Relaxed surfaces of Ga3AlSb4 (P-43m)

Miller indices refer to the conventional cell with roughly a = 6.2 Å. A slab's termination, or an adsorbate's site, needn't be the most stable one. Unless it was free, the lattice is the bulk crystal's, which may come from another functional.

A (110) slab (3 Al, 9 Ga and 12 Sb atoms), relaxed in r2SCAN+rVV10 with the first 8 atoms held:
24
Lattice="6.0549 0 0 0 8.5629 0 0 0 24.987" pbc="T T F"
Sb 1.516 0 11.428
Ga 3.027 2.141 11.425
Sb 1.516 4.281 11.421
Ga 3.027 6.422 11.425
Ga 0 0 13.566
Sb 4.539 2.137 13.566
Al 0 4.281 13.566
Sb 4.539 6.426 13.566
Sb 1.341 0 6.786
Sb 1.294 4.281 6.802
Ga 2.602 2.153 7.573
Ga 2.602 6.41 7.573
Al 0.084 0 9.156
Ga 0.068 4.281 9.18
Sb 4.576 2.144 9.28
Sb 4.576 6.419 9.28
Sb 1.549 0 15.718
Sb 1.557 4.281 15.724
Ga 3.105 2.136 15.818
Ga 3.105 6.427 15.818
Al 5.614 0 17.429
Ga 5.636 4.281 17.437
Sb 4.322 2.154 18.201
Sb 4.322 6.409 18.201

A (100) slab (3 Al, 9 Ga and 12 Sb atoms), relaxed in r2SCAN+rVV10:
24
Lattice="6.0549 0 0 0 6.0549 0 0 0 32.4447" pbc="T T F"
Ga 3.027 0 8.307
Sb 4.775 1.781 8.367
Sb 1.28 4.274 8.367
Al 0 0 9.993
Ga 3.027 3.027 10.051
Sb 1.519 1.493 11.596
Sb 4.535 4.562 11.596
Ga 0 3.027 13.111
Ga 3.027 0 13.155
Sb 4.545 1.528 14.673
Sb 1.51 4.527 14.673
Al 0 0 16.222
Ga 3.027 3.027 16.222
Sb 1.528 1.51 17.772
Sb 4.527 4.545 17.772
Ga 3.027 0 19.333
Ga 0 3.027 19.29
Sb 4.562 1.519 20.848
Sb 1.493 4.535 20.848
Ga 3.027 3.027 22.394
Al 0 0 22.451
Sb 1.781 1.28 24.078
Ga 0 3.027 24.138
Sb 4.274 4.775 24.078

A (210) slab (4 Al, 12 Ga and 16 Sb atoms), relaxed in r2SCAN+rVV10 with the first 10 atoms held:
32
Lattice="6.0549 0 0 0 13.5392 0 0 0 25.1156" pbc="T T F"
Sb 1.516 6.094 11.2
Sb 4.539 12.865 11.204
Ga 0 1.354 11.88
Ga 3.027 8.124 11.88
Sb 4.539 3.382 12.556
Sb 1.516 10.153 12.56
Al 0 5.416 13.234
Ga 3.027 12.185 13.234
Sb 1.516 0.678 13.907
Sb 4.539 7.45 13.912
Sb 5.071 13.53 7.189
Sb 4.447 4.741 8.113
Sb 1.161 11.713 8.247
Al 5.703 2.364 8.268
Ga 1.627 8.831 8.429
Ga 3.112 13.407 9.055
Ga 5.857 6.723 9.261
Sb 4.288 8.855 9.661
Sb 1.696 2.01 9.842
Ga 3.168 4.146 10.398
Al 5.994 10.807 10.478
Ga 2.978 2.722 14.62
Ga 0.129 9.397 14.708
Sb 4.72 11.53 15.258
Sb 1.273 4.661 15.461
Ga 2.782 6.843 15.814
Al 0.074 0.144 16.071
Ga 4.626 4.706 16.675
Ga 2.68 11.166 16.828
Sb 4.151 1.828 16.861
Sb 1.411 8.821 16.997
Sb 2.066 13.501 17.924

A (210) slab (4 Al, 12 Ga and 16 Sb atoms), relaxed in r2SCAN+rVV10 with the first 14 atoms held:
32
Lattice="6.0549 0 0 0 13.5392 0 0 0 26.4653" pbc="T T F"
Al 0 2.708 11.202
Ga 3.027 9.477 11.202
Sb 4.539 4.742 11.88
Sb 1.516 11.509 11.876
Ga 3.027 0 12.556
Ga 0 6.77 12.556
Sb 1.516 2.03 13.236
Sb 4.539 8.797 13.232
Ga 3.027 4.062 13.91
Al 0 10.831 13.91
Sb 1.516 6.094 14.583
Sb 4.539 12.865 14.588
Ga 0 1.354 15.264
Ga 3.027 8.124 15.264
Sb 1.178 13.054 7.55
Ga 2.97 11.445 8.301
Sb 1.225 3.546 8.927
Ga 2.505 1.297 8.993
Sb 4.717 9.795 9.085
Ga 5.999 12.057 9.788
Ga 2.55 5.339 10.292
Sb 1.299 7.618 10.355
Sb 4.542 0.629 10.502
Sb 1.505 10.189 15.985
Sb 4.327 3.21 16.11
Al 5.575 5.495 16.18
Ga 2.961 12.321 16.686
Sb 1.655 1.015 17.399
Sb 4.221 7.292 17.541
Ga 5.504 9.539 17.502
Al 5.984 12.771 17.967
Sb 4.163 11.31 18.947

A (110) slab (5 Al, 15 Ga and 20 Sb atoms), relaxed in r2SCAN+rVV10 with the first 16 atoms held:
40
Lattice="6.0549 0 0 0 8.5629 0 0 0 33.5499" pbc="T T F"
Ga 0 0 13.566
Sb 4.539 2.137 13.566
Al 0 4.281 13.566
Sb 4.539 6.426 13.566
Sb 1.516 0 15.703
Ga 3.027 2.141 15.706
Sb 1.516 4.281 15.71
Ga 3.027 6.422 15.706
Al 0 0 17.847
Sb 4.539 2.144 17.847
Ga 0 4.281 17.847
Sb 4.539 6.419 17.847
Sb 1.516 0 19.991
Ga 3.027 2.141 19.988
Sb 1.516 4.281 19.984
Ga 3.027 6.422 19.988
Sb 1.313 0 6.724
Sb 1.278 4.281 6.751
Ga 2.57 2.146 7.537
Ga 2.57 6.417 7.537
Al 0.046 0 9.086
Ga 0.037 4.281 9.121
Sb 4.546 2.145 9.246
Sb 4.546 6.418 9.246
Sb 1.476 0 11.357
Ga 3.019 2.136 11.413
Sb 1.491 4.281 11.355
Ga 3.019 6.427 11.413
Ga 6.05 0 22.146
Sb 4.504 2.134 22.193
Al 6.052 4.281 22.152
Sb 4.504 6.429 22.193
Sb 1.515 0 24.322
Sb 1.529 4.281 24.328
Ga 3.069 2.134 24.442
Ga 3.069 6.429 24.442
Al 5.584 0 26.04
Ga 5.605 4.281 26.039
Sb 4.296 2.155 26.818
Sb 4.296 6.408 26.818
